Relaxed structures from a DFT study of the reaction Si-O + HCl → Si-Cl + H-O of one molecule with one Si-O bond in fluorosilicate glass (SiOF) with 7% F (modelled as Si36F8O68)

They can include metastable forms, forms that only their symmetry keeps from distorting, and reference structures, such as a clean host or a free molecule. Many lattices were held, and may come from another functional. Learned potentials proposed many of the starting structures, and made any amorphous part.

A cell of the film after the reaction (1 Cl, 8 F, 1 H, 68 O and 36 Si atoms), relaxed in r2SCAN+rVV10:
114
Lattice="12.0532 0.0236 -0.2607 0.0233 12.0602 -0.1696 -0.2632 -0.1715 11.6149" pbc="T T T"
Si 4.129 11.497 -0.204
O 3.131 7.615 0.166
O 11.255 8.616 0.477
O 5.582 11.235 0.476
O 8.794 0.999 0.639
O 10.495 3.03 0.629
O 7.271 7.014 0.592
O 3.232 2.796 0.939
O 3.1 0.18 0.995
Si 4.541 3.769 0.986
O 4.071 5.295 0.956
Si 3.378 6.66 1.442
Si 9.603 2.042 1.565
Si 2.784 1.519 1.844
Si 10.769 8.427 2.001
Si 5.991 11.378 2.024
O 1.929 6.383 2.082
Si 7.915 7.063 2.079
O 9.226 7.988 2.064
O 1.218 1.544 2.211
F 7.356 10.628 2.268
O 8.528 2.933 2.366
O 5.348 3.407 2.362
O 10.643 1.27 2.521
O 6.15 0.869 2.582
O 8.238 5.555 2.562
O 4.336 7.32 2.565
O 11.627 7.247 2.686
O 11.008 9.847 2.729
O 4.795 10.706 2.873
O 6.861 7.689 3.12
O 3.693 1.564 3.21
Si 5.252 2.047 3.249
Si 8.748 4.235 3.307
Si 0.104 1.317 3.361
Si 0.986 6.578 3.37
O 10.328 4.361 3.584
Si 5.405 7.482 3.766
O 0.362 11.945 3.897
O 0.766 5.11 4
Si 11.463 10.707 4.015
Si 11.727 4.103 4.328
O 2.679 9.946 4.346
Si 4.275 10.184 4.3
O 0.182 2.56 4.395
O 1.697 7.543 4.449
O 5.003 8.784 4.628
O 5.849 2.304 4.724
O 7.959 3.908 4.688
O 10.126 11.3 4.709
O 5.426 6.251 4.815
O 8.296 1.26 5.026
Si 1.698 8.97 5.209
Si 7.337 2.546 5.303
O 0.253 9.702 5.253
O 4.666 11.257 5.432
F 7.415 9.951 5.72
Si 9.437 0.386 5.78
O 11.545 4.417 5.907
F 11.679 7.016 5.997
F 10.563 1.402 6.227
Si 5.154 6.021 6.394
O 4.15 4.768 6.529
O 2.339 3.003 6.739
O 2.225 8.725 6.718
H 1.436 2.685 6.867
F 7.224 2.724 6.87
O 8.842 11.755 6.928
Si 0.054 5.657 7.004
Si 4.748 11.251 7.04
O 1.659 5.598 7.067
O 4.452 7.297 7.073
Si 7.625 10.71 7.099
O 6.53 5.686 7.166
Si 2.783 4.443 7.294
O 6.29 11.547 7.449
O 3.729 0.333 7.742
Si 3.513 8.457 7.663
O 4.371 9.828 7.701
F 0.119 2.407 8.186
O 11.46 5.71 8.198
O 7.97 9.591 8.204
O 8.826 5.452 8.372
Si 7.224 5.479 8.605
F 3.045 4.495 8.865
Cl 0.245 11.676 8.94
O 4.803 2.372 8.977
Si 3.732 1.181 9.109
Si 10.208 5.554 9.191
O 3.097 8.051 9.172
O 6.754 4.121 9.331
Si 0.693 1.55 9.406
O 2.267 1.763 9.438
O 6.863 6.718 9.569
Si 8.481 9.856 9.724
O 10.044 9.471 9.849
O 9.529 1.702 9.985
Si 5.954 2.896 9.984
O 8.257 11.425 9.972
O 10.418 4.227 10.06
F 0.277 8.288 10.149
O 10.187 6.838 10.174
O 4.148 0.199 10.314
O 6.936 1.657 10.294
Si 10.879 8.259 10.511
Si 8.287 0.879 10.647
O 0.007 2.164 10.719
Si 10.556 2.762 10.668
Si 3.57 8.389 10.683
O 7.656 8.943 10.759
Si 6.67 7.661 10.853
O 5.161 8.197 10.855
O 3.194 9.933 10.982
O 5.263 3.355 11.363

A cell of the film after the gas was taken out (8 F, 68 O and 36 Si atoms), relaxed in r2SCAN+rVV10:
112
Lattice="12.0532 0.0236 -0.2607 0.0233 12.0602 -0.1696 -0.2632 -0.1715 11.6149" pbc="T T T"
O 5.746 3.686 -0.14
O 11.02 2.599 0.039
Si 4.157 11.442 -0.017
O 3.154 7.57 0.221
O 9.069 0.877 0.413
O 11.11 8.594 0.558
O 5.62 11.142 0.624
O 7.113 7.26 0.735
O 3.469 2.742 0.921
Si 9.975 2.001 1.14
Si 4.69 3.814 1.061
O 4.073 5.287 1.093
O 3.183 0.157 1.204
Si 3.379 6.669 1.533
O 8.946 3.115 1.699
Si 2.919 1.578 1.914
Si 7.885 7.098 2.145
Si 10.705 8.479 2.112
Si 6.096 11.39 2.139
O 1.362 1.754 2.237
O 1.916 6.461 2.168
O 8.398 5.579 2.259
O 9.146 8.096 2.254
F 7.501 10.708 2.349
O 10.824 1.387 2.353
O 5.474 3.459 2.447
O 6.203 0.907 2.629
O 4.338 7.353 2.643
O 11.607 7.313 2.787
O 10.993 9.924 2.776
Si 8.941 4.215 2.879
O 4.972 10.696 3.051
Si 0.222 1.412 3.324
O 3.771 1.667 3.311
Si 5.336 2.097 3.325
O 10.453 4.379 3.4
O 6.861 7.377 3.359
Si 0.974 6.639 3.46
O 0.49 11.999 3.765
Si 5.348 7.36 3.907
Si 11.558 10.825 3.991
O 8.037 3.752 4.136
O 0.813 5.158 4.083
Si 11.743 4.136 4.32
O 2.766 9.903 4.331
O 0.203 2.585 4.447
Si 4.363 10.123 4.413
O 1.669 7.573 4.577
O 10.323 11.53 4.747
O 5.931 2.345 4.805
O 5.062 8.705 4.758
O 5.106 6.117 4.927
O 8.344 1.25 4.982
Si 7.493 2.618 5.128
Si 1.73 9.042 5.247
O 0.319 9.82 5.24
F 7.493 10.045 5.584
O 4.656 11.182 5.58
Si 9.505 0.506 5.829
O 11.412 4.497 5.868
F 11.445 7.099 6.024
F 10.43 1.66 6.391
Si 4.824 5.904 6.509
F 7.614 3.112 6.624
O 3.761 4.683 6.721
Si 11.873 5.762 6.762
O 2.207 8.903 6.783
O 8.907 11.77 6.911
Si 7.724 10.683 7.018
O 1.42 5.779 7.225
O 4.191 7.22 7.175
Si 4.823 11.183 7.176
O 6.197 5.574 7.279
O 6.388 11.452 7.492
F 0.677 0.865 7.582
O 1.703 3.23 7.687
Si 2.474 4.645 7.69
Si 3.424 8.497 7.766
O 4.439 9.76 7.841
O 3.875 0.306 7.91
O 8.125 9.491 8.026
O 11.183 5.707 8.194
O 8.563 5.712 8.351
Si 1.06 2.036 8.569
Si 7.005 5.415 8.661
F 2.947 4.965 9.174
Si 9.931 5.583 9.189
Si 3.739 1.089 9.312
O 4.681 2.396 9.255
O 6.826 3.931 9.259
O 2.933 8.153 9.265
O -0.208 2.491 9.434
O 2.198 1.49 9.567
O 9.408 1.556 9.604
Si 8.496 9.738 9.591
O 6.52 6.464 9.785
O 10.055 9.394 9.848
O 9.954 4.158 9.922
O 8.169 11.29 9.852
Si 10.511 2.657 10.061
Si 5.989 2.851 10.095
O 10.051 6.763 10.291
F 0.218 8.086 10.307
O 6.897 1.546 10.382
O 4.206 0.122 10.495
Si 8.294 0.754 10.486
O 7.636 8.774 10.535
Si 10.793 8.168 10.6
O 5.093 8.335 10.808
Si 3.488 8.427 10.758
Si 6.534 7.649 10.872
O 3.104 9.938 11.184

A cell of the film with the gas or its products, at a minimum along the reaction's path (1 Cl, 8 F, 1 H, 68 O and 36 Si atoms), relaxed in r2SCAN+rVV10:
114
Lattice="11.5914 -0.0916 -0.1831 -0.0939 12.4355 0.1593 -0.1826 0.161 11.8605" pbc="T T T"
O 4.967 0.087 -0.071
F 5.873 7.23 0.23
Si 0.767 7.557 0.227
O 1.983 8.633 0.205
O 10.623 0.813 0.278
Si 8.846 4.309 0.368
O 1.369 6.077 0.462
O 8.85 11.184 0.541
Si 10.392 11.643 0.564
Si 2.777 5.355 0.715
Si 7.385 10.575 0.715
O 7.721 3.357 1.025
O 2.515 3.855 1.248
O 7.486 9.027 1.184
Si 6.163 3.077 1.266
O 11.363 7.845 1.253
Si 5.457 0.122 1.476
O 9.462 5.227 1.541
Si 6.532 7.78 1.557
O 6.042 1.583 1.821
F 3.557 6.171 1.831
O 6.51 11.422 1.799
O 11.046 11.246 1.977
O 7.343 6.583 2.265
F 5.619 4.076 2.37
F 0.807 2.335 2.474
O 5.365 8.244 2.571
O 4.119 12.319 2.64
Si 2.098 3.231 2.671
Si 8.748 5.988 2.786
Si 11.179 7.748 2.86
O 3.306 2.31 3.197
O 9.707 7.199 3.22
Si 10.684 10.711 3.449
O 11.226 9.197 3.542
Si 3.629 0.808 3.684
O 1.761 4.417 3.689
O 0.716 6.859 3.663
O 9.09 10.897 3.728
O 8.537 5.014 4.061
Si 5.185 7.938 4.139
O 2.264 0.163 4.207
F 5.179 6.367 4.393
Si 0.902 5.497 4.514
O 11.428 11.528 4.621
O 11.062 4.776 4.692
O 3.79 8.513 4.675
O 6.756 11.764 4.739
O 4.725 0.835 4.87
O 6.436 8.576 4.934
H 5.766 4.571 5.113
Si 8.301 11.392 5.061
Si 9.562 4.454 5.199
O 9.405 2.855 5.314
Si 1.328 11.699 5.392
O 9.155 0.224 5.529
O 1.956 10.217 5.478
Si 5.466 12.048 5.674
Si 3.395 9.588 5.819
O 4.515 10.749 5.804
O 1.723 5.83 5.862
Cl 6.168 3.832 6.087
O 8.259 10.138 6.097
Si 7.368 8.803 6.228
Si 9.541 1.584 6.297
O 8.311 7.525 6.392
O 9.337 5.159 6.643
O 11.055 1.539 6.869
O 1.335 12.353 6.862
O 2.889 3.836 7.208
O 3.322 8.854 7.246
O 5.976 12.421 7.157
Si 2.112 5.244 7.305
O 8.502 1.749 7.508
Si 8.884 6.472 7.468
F 6.437 8.957 7.501
Si 0.655 0.83 7.793
O 4.263 1.641 7.844
F 0.772 4.987 8.128
O 2.991 6.355 8.08
O 10.112 7.16 8.245
Si 5.398 0.608 8.323
Si 3.106 2.658 8.309
Si 2.608 7.913 8.337
O 0.992 8.036 8.26
O 1.729 1.835 8.45
O 7.725 6.155 8.546
Si 11.217 8.081 8.937
Si 7.963 2.064 8.973
O 10.806 9.659 8.976
O -0.089 12.311 9.083
O 6.544 1.333 9.202
O 7.776 3.639 9.156
O 4.661 11.884 9.415
Si 7.258 5.08 9.641
O 3.562 3.35 9.696
O 5.647 5.064 9.773
O 3.091 8.357 9.807
Si 0.012 10.947 9.926
O 9.016 1.544 10.077
O 1.571 10.513 10.072
F -0.082 2.419 10.372
Si 4.466 4.33 10.6
O -0.176 7.712 10.664
Si 2.582 9.497 10.837
Si 4.908 11.426 10.939
Si 10.191 2.102 11.03
O 7.98 5.381 11.073
O 3.493 5.446 11.249
O 6.41 10.845 11.156
O 10.985 11.075 11.215
O 3.856 10.29 11.383
O 9.841 3.54 11.651
O 5.141 3.445 11.777

A cell of the film after the reaction (1 Cl, 8 F, 1 H, 68 O and 36 Si atoms), relaxed in r2SCAN+rVV10:
114
Lattice="11.5914 -0.0916 -0.1831 -0.0939 12.4355 0.1593 -0.1826 0.161 11.8605" pbc="T T T"
Si 0.685 7.589 0.111
O 1.948 8.616 0.119
O 4.977 12.231 0.137
F 5.906 7.145 0.195
O 10.33 0.892 0.257
Si 8.977 4.255 0.286
O 1.234 6.113 0.449
O 5.34 3.437 0.483
O 8.985 10.988 0.501
Si 10.414 11.729 0.53
Si 7.537 10.352 0.704
O 7.934 3.138 0.82
Si 2.611 5.403 0.857
O 11.16 8.026 0.978
O 7.678 8.806 1.153
Si 6.481 2.889 1.46
O 9.544 5.099 1.532
Si 6.625 7.637 1.513
O 6.341 1.323 1.744
F 3.498 6.394 1.721
Si 5.557 12.331 1.652
O 2.248 4.137 1.766
O 6.662 11.159 1.815
O 11.135 11.484 1.943
F 1.081 1.866 1.986
O 7.389 6.402 2.195
O 5.504 8.195 2.532
Si 11.123 7.941 2.606
Si 2.023 2.894 2.733
Si 8.841 5.937 2.728
O 4.351 12.18 2.72
F 6.368 3.647 2.839
O 3.468 2.21 3.001
O 9.769 7.201 3.058
O 0.864 7.236 3.222
O 11.079 9.351 3.365
Si 10.703 10.905 3.374
Si 3.786 0.761 3.641
H 1.61 7.686 3.635
O 9.126 11.151 3.655
O 2.368 0.182 4.109
O 1.27 3.267 4.123
O 8.659 5.074 4.077
Si 5.344 8.05 4.123
F 5.473 6.532 4.546
O 3.904 8.612 4.584
O 11.185 5.089 4.679
Cl 2.729 5.682 4.699
O -0.097 11.71 4.767
O 6.826 11.817 4.763
O 4.793 0.878 4.905
O 6.528 8.856 4.864
Si 1.076 4.571 5.069
Si 8.394 11.52 5.053
Si 9.714 4.603 5.205
O 9.72 2.988 5.275
O 1.997 10.254 5.35
Si 1.409 11.759 5.311
O 9.247 0.351 5.535
Si 5.533 12.078 5.7
Si 3.431 9.637 5.751
O 4.53 10.815 5.839
O 8.461 10.204 6.027
Si 7.429 8.97 6.194
Si 9.705 1.713 6.269
O 8.118 7.55 6.439
O 1.149 4.304 6.663
O 9.341 5.253 6.652
O 1.474 12.43 6.773
O 11.193 1.602 6.907
O 3.231 8.846 7.135
O 6.118 12.4 7.158
O 8.557 2.018 7.356
F 6.491 9.284 7.437
Si 8.729 6.497 7.499
O 2.59 6.38 7.733
Si 0.821 0.864 7.761
Si 2.063 4.876 7.867
O 3.349 3.92 7.974
O 0.761 8.202 8.035
O 4.579 1.609 8.113
Si 2.359 7.923 8.128
O 9.882 7.293 8.293
Si 5.686 0.483 8.423
O 1.956 1.763 8.494
O 7.575 6.014 8.54
Si 3.387 2.49 8.73
Si 8.17 2.071 8.904
Si 11.082 8.182 8.867
O 0.033 12.317 8.985
O 10.722 9.757 9.07
O 6.968 1.037 9.24
F 1.154 4.779 9.166
O 7.655 3.53 9.292
O 4.897 11.735 9.43
O 2.861 8.212 9.637
O 9.501 1.711 9.727
Si 7.179 4.996 9.738
Si 0.066 11.013 9.909
O 1.604 10.498 9.999
O 5.588 4.906 10.067
O 3.783 2.86 10.262
O -0.138 7.677 10.499
F 0.328 2.256 10.741
Si 2.557 9.39 10.711
Si 5.032 11.182 10.933
Si 10.4 2.156 10.984
Si 4.474 4.145 10.989
O 8.033 5.377 11.077
O 3.932 10.043 11.2
O 6.517 10.579 11.173
O 11.133 11.304 11.196
O 3.297 5.17 11.415
O 10.035 3.643 11.469

A cell of the film with the gas or its products, at a minimum along the reaction's path (1 Cl, 8 F, 1 H, 68 O and 36 Si atoms), relaxed in r2SCAN+rVV10:
114
Lattice="11.8931 -0.1358 -0.2051 -0.1372 11.8298 0.1637 -0.206 0.1629 12.0272" pbc="T T T"
F 10.16 0.254 0.11
O 5.866 3.272 0.071
O 11.062 3.813 0.15
F 3.497 0.054 0.707
Si 0.6 3.285 0.658
O 7.078 7.997 0.82
O 0.444 1.693 0.886
O 5.943 5.617 1.259
Si 5.517 4.059 1.439
O 2.417 6.966 1.415
O 3.931 3.932 1.788
O 1.233 4.07 1.899
Si 6.521 6.969 1.929
Si 3.404 11.508 2.4
O 4.195 10.108 2.538
F 10.312 2.486 2.681
O 6.384 3.414 2.651
Si 2.606 4.044 2.737
O 5.313 7.703 2.702
O 7.733 6.591 2.946
O 1.902 11.37 2.941
O 4.282 0.894 3.019
Si 2.125 6.894 3.005
O 11.512 0.246 3.137
O 0.552 7.086 3.316
Si 4.378 8.777 3.447
O 2.651 5.453 3.54
O 0.022 9.648 3.484
O 2.441 2.72 3.672
O 2.945 8.088 3.741
Si 10.567 1.377 3.778
O 10.006 7.677 3.768
Si 11.571 8.062 3.899
Si 0.602 11.106 3.853
O 9.16 0.735 4.192
Si 3.698 1.845 4.21
Si 6.269 3.203 4.247
Si 8.497 7.295 4.192
O 7.608 8.584 4.57
O 4.728 3 4.652
O 7.011 1.903 4.779
O 6.856 11.11 4.818
O 5.059 9.197 4.853
O 11.261 2.055 5.044
O 6.831 4.5 5.011
Si 7.841 0.583 5.099
Si 6.569 9.591 5.259
O 3.347 0.884 5.439
Cl 9.836 10.277 5.445
O 1.036 11.247 5.417
O 8.564 6.34 5.513
F 9.294 3.865 5.6
O 0.155 8.228 5.643
Si 8.098 4.854 5.933
H 10.002 9.26 6.231
Si 2.08 0.315 6.259
Si 0.056 2.569 6.64
O 0.571 4.102 6.551
O 8.091 0.502 6.693
F 6.684 9.459 6.834
O 1.301 1.577 6.872
Si 0.261 8.092 7.23
O 7.749 4.596 7.481
O 2.699 5.405 7.486
Si 1.096 5.151 7.646
O 0.275 6.529 7.566
O 2.5 11.26 7.631
O 10.957 2.271 7.686
O 10.834 8.673 7.673
O 1.561 8.806 7.85
O 5.208 4.742 8.12
F 11.355 11.169 8.053
O 8.932 10.394 8.439
Si 8.126 11.815 8.367
Si 3.867 5.483 8.611
Si 2.329 10.017 8.616
Si 10.462 9.953 8.596
Si 6.704 4.625 8.716
F 9.33 6.803 8.686
O 4.241 7.008 8.923
O 9.086 1.086 9.043
O 0.838 4.55 9.13
O 3.786 9.52 9.059
O 6.722 11.64 9.147
Si 10.375 2.042 9.155
O 7.087 5.924 9.622
O 6.773 3.313 9.658
O 9.917 3.467 9.767
Si 4.254 8.255 9.934
O 3.301 4.803 9.983
Si 8.488 6.642 10.014
O 1.515 10.406 9.956
O 10.881 9.67 10.118
O 11.404 1.315 10.189
Si 1.745 4.793 10.448
O 5.72 8.512 10.49
O 8.263 8.101 10.644
Si 6.393 11.64 10.735
F 4.843 11.377 10.889
O 9.311 5.706 11.028
O 1.346 6.218 11.116
Si 0.418 10.033 11.072
Si 6.882 2.836 11.215
Si 9.589 4.125 11.213
O 3.277 7.995 11.199
O 6.858 1.224 11.261
Si 7.011 8.817 11.386
O 1.443 3.6 11.461
O 7.191 10.426 11.469
Si 11.452 0.679 11.684
O 8.279 3.395 11.826
Si 1.916 7.507 11.91
O 0.822 8.697 11.869
O 0.233 11.259 12.1

A cell of the film with the gas or its products, at a minimum along the reaction's path (1 Cl, 8 F, 1 H, 68 O and 36 Si atoms), relaxed in r2SCAN+rVV10:
114
Lattice="11.8931 -0.1358 -0.2051 -0.1372 11.8298 0.1637 -0.206 0.1629 12.0272" pbc="T T T"
O 8.664 2.941 -0.008
F 10.158 0.215 0.121
O 6.042 3.361 0.248
Si 0.765 3.108 0.327
O 11.203 3.65 0.341
O 0.616 1.501 0.436
F 3.722 0.301 0.707
O 6.868 8.328 0.959
O 6.279 5.742 1.279
O 2.215 7.095 1.28
O 1.748 3.726 1.411
Si 5.794 4.224 1.586
O 4.234 4.256 1.992
Si 6.498 7.161 2.013
Si 3.336 11.514 2.298
O 4.041 10.058 2.35
O 1.751 11.354 2.503
Si 2.743 4.112 2.602
O 5.117 7.622 2.705
O 6.645 3.556 2.793
Si 1.856 6.99 2.848
O 11.59 0.57 2.976
F 9.822 2.422 2.975
O 7.663 6.956 3.111
O 0.295 7.32 3.133
O 11.604 9.779 3.092
O 4.107 0.702 3.219
O 2.258 5.489 3.306
Si 4.188 8.775 3.334
O 2.748 8.104 3.638
Si 0.54 11.273 3.562
O 2.683 2.904 3.671
Si 11.443 8.339 3.804
Si 10.48 1.305 3.877
O 9.883 8.002 4.019
O 9.369 0.216 4.343
Si 3.751 1.866 4.298
Si 6.55 3.145 4.353
Si 8.391 7.552 4.427
O 5.055 2.695 4.712
O 4.865 9.296 4.703
O 7.538 1.946 4.751
O 6.678 11.243 4.803
O 7.491 8.789 4.942
Si 7.967 0.446 5.119
O 1.138 11.337 5.062
O 11.133 2.008 5.16
O 6.946 4.415 5.258
Si 6.273 9.766 5.316
O 0.318 8.608 5.416
O 3.155 1.205 5.625
O 8.469 6.47 5.628
F 9.525 4.141 5.669
Si 8.224 4.946 6.078
Si 2 0.217 6.155
O 0.935 6.273 6.347
O 1.128 3.654 6.399
O 8.159 0.212 6.7
Si 0.109 2.43 6.686
Si 0.599 7.792 6.762
F 6.025 9.793 6.877
O 0.947 1.083 7.025
Si 1.548 5.015 7.141
O 3.164 5.171 7.23
F 10.725 10.192 7.169
O 2.58 10.944 7.229
O 11.153 7.702 7.459
O 1.822 8.439 7.6
O 11.101 2.707 7.745
O 8.019 4.676 7.654
Cl 8.375 8.584 7.928
Si 10.348 8.946 8.096
Si 8.235 0.379 8.291
O 5.506 4.74 8.277
Si 2.382 9.788 8.314
Si 4.078 5.406 8.547
O 8.806 1.855 8.6
O 0.977 5.043 8.665
Si 6.984 4.671 8.902
O 4.332 6.962 8.856
O 6.786 0.166 8.995
O 3.784 9.461 9.027
Si 10.236 2.443 9.065
O 9.134 11.163 9.137
O 1.331 10.297 9.429
F 9.883 6.65 9.514
O 10.824 9.198 9.611
O 3.294 4.766 9.831
O 7.36 5.969 9.801
O 6.967 3.385 9.878
O 9.964 3.786 9.939
Si 4.311 8.2 9.882
H 8.829 10.669 9.912
O 11.005 1.378 10.002
Si 1.692 4.894 10.108
Si 8.664 6.593 10.522
O 5.781 8.467 10.458
Si 0.263 9.875 10.557
Si 6.314 11.723 10.716
F 4.796 11.323 10.846
O 1.14 3.596 10.875
O 1.348 6.191 11.002
O 3.338 7.906 11.143
O 8.322 8.07 11.056
O 7.207 10.477 11.285
Si 11.318 0.603 11.371
O 6.736 1.22 11.406
Si 6.99 2.813 11.394
Si 9.659 4.069 11.524
O 0.837 8.715 11.507
Si 6.971 8.874 11.454
O -0.067 11.131 11.494
O 9.177 5.61 11.697
Si 1.886 7.521 11.734

A cell of the film after the reaction (1 Cl, 8 F, 1 H, 68 O and 36 Si atoms), relaxed in r2SCAN+rVV10:
114
Lattice="11.8931 -0.1358 -0.2051 -0.1372 11.8298 0.1637 -0.206 0.1629 12.0272" pbc="T T T"
O 8.668 2.935 0.178
O 6.058 3.449 0.281
O 0.404 1.446 0.417
Si 0.701 3.029 0.41
O 11.213 3.698 0.487
F 10.286 11.368 0.62
F 3.688 0.263 0.771
O 6.834 8.515 0.925
O 6.117 5.947 1.139
O 2.091 7.592 1.205
O 1.749 3.414 1.538
Si 5.723 4.42 1.527
O 4.15 4.362 1.883
Si 6.43 7.325 1.938
Si 3.262 11.659 2.422
Si 2.692 4.201 2.564
O 1.664 11.485 2.575
Si 1.743 7.187 2.719
O 5.094 7.805 2.705
O 3.99 10.242 2.68
O 6.587 3.956 2.815
O 2.077 5.631 2.962
O 7.634 7.006 2.97
O 0.178 7.482 3.017
O 3.982 1 3.211
O 11.607 0.69 3.311
O 11.537 9.903 3.293
F 9.898 2.586 3.5
Si 4.122 8.838 3.474
O 2.679 8.13 3.663
Si 0.539 11.358 3.728
Si 11.357 8.39 3.833
O 7.193 1.587 3.865
O 2.756 3.276 3.884
O 9.8 8.034 4.049
Si 6.633 3.067 4.157
Si 10.464 1.313 4.253
Si 3.776 2.124 4.374
Si 8.339 7.421 4.364
O 9.286 0.234 4.509
O 6.71 10.944 4.719
O 5.148 2.873 4.752
Si 7.718 0.431 4.857
O 4.776 9.143 4.925
O 7.355 8.477 5.074
O 1.306 11.342 5.153
O 7.568 3.752 5.262
O 8.475 6.182 5.387
O 0.292 8.445 5.406
Si 6.247 9.574 5.418
O 3.208 1.395 5.678
O 11.031 1.784 5.674
F 9.993 4.274 6.12
Si 8.482 4.749 6.11
Si 2.206 0.255 6.207
O 7.515 0.821 6.42
O 1.046 6.178 6.428
O 1.065 3.552 6.655
Si 0.779 7.733 6.742
F 10.677 9.992 6.726
Si 0.191 2.251 7.045
F 6.142 9.779 6.981
O 2.932 10.981 7.147
O 1.155 0.962 7.207
Si 1.57 4.932 7.299
O 2.104 8.45 7.326
O 3.194 4.995 7.366
O 8.023 4.702 7.65
O 11.484 7.742 7.634
Cl 8.547 8.275 7.806
Si 8.003 0.65 7.946
Si 10.433 8.936 7.891
Si 2.597 9.767 8.138
O 8.893 11.238 8.208
O 11.375 2.38 8.254
O 8.792 1.995 8.398
O 5.555 4.69 8.416
Si 4.103 5.3 8.673
O 1.022 5.092 8.827
O 6.75 0.4 8.943
O 4.301 6.876 8.925
Si 7.07 4.698 8.95
O 3.932 9.425 8.953
O 1.42 10.245 9.14
H 9.337 11.081 9.053
Si 10.129 2.284 9.252
O 10.757 9.622 9.324
F 10.06 6.741 9.722
O 7.485 6.029 9.777
Si 4.356 8.175 9.869
O 7.126 3.453 9.982
O 3.329 4.669 9.969
O 9.981 3.653 10.11
O 10.345 1.033 10.282
Si 1.731 4.847 10.263
Si 0.312 9.944 10.264
O 5.827 8.406 10.45
Si 8.738 6.637 10.593
Si 6.328 11.825 10.642
F 4.805 11.429 10.768
O 1.111 3.548 10.98
O 3.305 8.011 11.088
O 8.358 8.111 11.111
O 0.704 8.609 11.067
O 7.205 10.54 11.125
O 1.471 6.104 11.24
O 0.169 11.189 11.268
O 6.743 1.269 11.427
Si 7 8.955 11.404
Si 11.228 0.367 11.467
Si 7.021 2.856 11.486
Si 1.842 7.623 11.64
Si 9.655 4.056 11.666
O 9.154 5.596 11.762

A cell of the film after the gas was taken out (8 F, 68 O and 36 Si atoms), relaxed in r2SCAN+rVV10:
112
Lattice="11.8931 -0.1358 -0.2051 -0.1372 11.8298 0.1637 -0.206 0.1629 12.0272" pbc="T T T"
F 10.075 0.411 0.022
O 5.882 3.301 0.071
O 11.095 3.785 0.202
Si 0.64 3.234 0.673
O 0.461 1.636 0.829
F 3.146 11.798 0.804
O 7.14 8.028 0.88
O 6.104 5.619 1.293
O 2.316 7.022 1.341
Si 5.574 4.094 1.442
O 3.986 4.058 1.782
O 1.3 3.897 1.97
Si 6.564 7.004 1.98
Si 3.335 11.443 2.326
O 4.24 10.108 2.429
O 6.396 3.376 2.633
O 5.26 7.672 2.651
F 9.875 2.139 2.812
Si 2.687 4.099 2.765
O 4.184 0.875 2.885
Si 2.059 6.971 2.932
O 1.899 11.158 2.977
O 11.633 0.326 3.1
O 7.702 6.735 3.103
O 0.483 7.168 3.227
Si 4.363 8.792 3.366
O 11.686 9.561 3.37
O 2.599 5.546 3.485
O 2.898 8.166 3.648
O 2.753 2.899 3.847
Si 10.549 1.204 3.891
Si 0.571 11.071 3.874
O 10.002 7.647 4.021
Si 11.553 8.065 3.957
Si 3.833 1.75 4.212
Si 6.527 3.034 4.194
O 7.617 1.888 4.434
Si 8.46 7.378 4.385
O 9.485 0.194 4.593
O 5.132 2.497 4.78
O 7.709 8.749 4.781
O 5.06 9.203 4.766
O 6.807 11.174 4.872
O 11.231 2.132 5.002
O 6.957 4.349 5.011
Si 7.989 0.5 5.134
O 3.297 0.752 5.338
Si 6.5 9.657 5.317
O 0.935 11.215 5.453
O 0.382 8.191 5.599
F 9.46 4.061 5.708
O 8.376 6.4 5.676
Si 8.117 4.848 6.002
Si 2.035 0.297 6.23
O 0.596 4.144 6.523
Si 0.06 2.617 6.597
O 7.935 0.63 6.739
O 1.307 1.614 6.79
F 6.434 9.562 6.896
Si 0.242 8.113 7.191
O 10.748 8.722 7.392
O 7.734 4.511 7.522
O 2.696 5.472 7.503
Si 1.091 5.188 7.639
O 0.242 6.554 7.584
O 2.461 11.272 7.62
O 10.968 2.311 7.653
F 11.288 11.205 7.809
O 1.474 8.834 7.948
Si 8.224 0.037 8.206
O 5.201 4.753 8.162
O 8.876 10.444 8.238
Si 10.406 9.973 8.339
Si 3.869 5.53 8.629
Si 2.292 10.057 8.641
F 9.355 6.827 8.717
Si 6.696 4.595 8.755
O 4.285 7.049 8.927
O 9.112 1.096 9.028
Si 10.4 2.06 9.125
O 0.847 4.526 9.103
O 3.758 9.559 9.068
O 6.73 11.663 9.215
O 6.763 3.274 9.683
O 7.122 5.885 9.653
O 9.958 3.465 9.795
Si 4.229 8.293 9.944
O 10.851 9.686 9.861
O 3.287 4.863 10
Si 8.509 6.632 10.039
O 1.494 10.514 9.971
O 11.444 1.306 10.123
Si 1.724 4.798 10.435
O 5.663 8.54 10.593
O 8.228 8.087 10.656
Si 6.415 11.652 10.803
O 9.364 5.712 11.049
Si 0.305 10.041 10.952
F 4.865 11.396 10.973
O 1.261 6.21 11.078
O 3.181 8.013 11.142
Si 6.906 2.84 11.246
Si 9.633 4.126 11.242
O 6.891 1.23 11.337
Si 7.005 8.819 11.426
O 1.46 3.613 11.469
O 7.216 10.425 11.505
Si 11.395 0.681 11.622
O 0.686 8.682 11.724
O 8.301 3.422 11.839
Si 1.81 7.528 11.829
O 0.019 11.185 12.052
